Relaxed surfaces of CP6Y8 (Fm-3m)

Miller indices refer to the conventional cell with roughly a = 11.2 Å. A slab's termination, or an adsorbate's site, needn't be the most stable one. Unless it was free, the lattice is the bulk crystal's, which may come from another functional.

A (100) slab (2 C, 12 P and 16 Y atoms, net moment 2 μB), relaxed in r2SCAN with the first 15 atoms held:
30
Lattice="7.9418 0 0 0 7.9418 0 0 0 23.978" pbc="T T F"
P 3.971 0 10.712
Y 2.165 2.165 10.712
Y 5.776 2.165 10.712
P 0 3.971 10.712
C 3.971 3.971 10.712
Y 2.165 5.776 10.712
Y 5.776 5.776 10.712
Y 3.971 3.971 13.266
Y 3.971 0 13.52
P 1.985 1.985 13.52
P 5.956 1.985 13.52
Y 0 3.971 13.52
P 1.985 5.956 13.52
P 5.956 5.956 13.52
Y 0 0 13.775
Y 0 0 7.934
P 1.974 1.974 7.884
P 5.968 1.974 7.884
P 1.974 5.968 7.884
P 5.968 5.968 7.884
Y 3.971 0 7.995
Y 0 3.971 7.995
Y 3.971 3.971 8.162
C 0 0 16.117
Y 1.76 1.76 16.24
Y 6.182 1.76 16.24
Y 1.76 6.182 16.24
Y 6.182 6.182 16.24
P 3.971 0 16.543
P 0 3.971 16.543
